Relaxed structures: I4/mmm Bi2O2Se(112) on F-43m BN(110)

2 cells of Bi2O2Se(112) on 8 of BN(110), with [1-31] along [3-3-2]; the film is strained by +2.6% and −2.4% in the plane and +0.3% along its normal. The learned potential PET-MAD placed the film on the substrate, for up to three pairs of terminations. DFT then relaxed up to 6 Å on each side of the interface, with the rest of the substrate held and the rest of the film rigid, and the same atoms of each slab alone.

The strained slab of I4/mmm Bi2O2Se(112) alone (36 Bi, 36 O and 18 Se atoms), relaxed in r2SCAN+rVV10:
90
Lattice="-7.6592 -3.6106 0 5.1061 -7.2211 0 0 0 33.6" pbc="T T F"
Bi -0.296 -7.91 6.493
Bi 0.98 -2.494 6.493
O -2.268 -8.845 6.832
O -1.638 -6.28 6.83
O -0.992 -3.43 6.831
O -0.361 -0.864 6.83
Se 1.697 -5.697 6.865
Se -4.686 -3.892 6.865
Bi -3.547 -7.194 7.506
Bi -2.271 -1.778 7.506
Bi -2.085 -10.356 8.394
Bi -0.808 -4.941 8.394
Se 0.056 -8.149 9.214
Se 1.333 -2.733 9.214
O -3.466 -8.553 9.255
O 3.518 -7.714 9.251
O -2.865 -5.908 9.252
O -2.19 -3.137 9.255
Bi 2.258 -5.951 9.931
Bi -4.125 -4.145 9.931
Bi -2.601 -7.315 11.043
Bi -1.325 -1.899 11.043
O 2.501 -7.412 11.766
O -3.882 -5.606 11.766
Se -0.384 -5.16 11.771
O 3.112 -4.702 11.773
Se -6.767 -3.354 11.771
O -3.271 -2.896 11.773
Bi 0.514 -8.368 12.524
Bi 1.791 -2.952 12.524
Bi 3.39 -6.137 13.529
Bi -2.992 -4.332 13.529
Se -2.095 -7.564 14.284
O 1.401 -7.106 14.286
O -4.982 -5.301 14.286
O 2.066 -4.401 14.279
O -4.316 -2.595 14.279
Se -0.818 -2.148 14.284
Bi 0.08 -5.357 15.037
Bi -6.303 -3.551 15.037
Bi 1.679 -8.542 16.042
Bi -4.703 -6.737 16.042
O -0.31 -9.511 16.799
O 0.356 -6.805 16.791
Se 3.854 -6.358 16.797
O -6.027 -5 16.791
Se -2.529 -4.553 16.797
O 0.967 -4.095 16.799
Bi -1.631 -7.761 17.549
Bi -0.354 -2.345 17.549
Bi 1.245 -5.53 18.555
Bi -5.138 -3.725 18.555
O -1.355 -9.21 19.304
Se -4.24 -6.958 19.309
O -0.744 -6.5 19.311
O -0.079 -3.794 19.304
Se -2.963 -1.542 19.309
O 0.533 -1.084 19.311
Bi 4.318 -6.555 20.062
Bi -2.065 -4.75 20.062
Bi -0.466 -7.935 21.068
Bi 0.811 -2.519 21.068
O -2.455 -8.904 21.824
O -1.789 -6.198 21.817
Se 1.709 -5.752 21.822
Se -4.674 -3.946 21.822
O -1.178 -3.488 21.824
O -0.513 -0.782 21.817
Bi -3.776 -7.154 22.575
Bi -2.499 -1.739 22.575
Bi -2.219 -10.347 23.633
Bi -0.942 -4.931 23.633
O -3.477 -8.585 24.341
O 3.504 -7.736 24.336
O -2.879 -5.931 24.336
O -2.201 -3.169 24.341
Se -0.002 -8.169 24.363
Se 1.274 -2.753 24.363
Bi 2.115 -5.925 25.194
Bi -4.268 -4.12 25.194
Bi -2.795 -7.291 26.094
Bi -1.518 -1.875 26.094
Se -0.368 -5.2 26.727
Se -6.751 -3.395 26.727
O 2.306 -7.447 26.758
O -4.076 -5.641 26.758
O 2.955 -4.593 26.757
O -3.427 -2.788 26.757
Bi 0.329 -8.366 27.086
Bi 1.605 -2.95 27.086
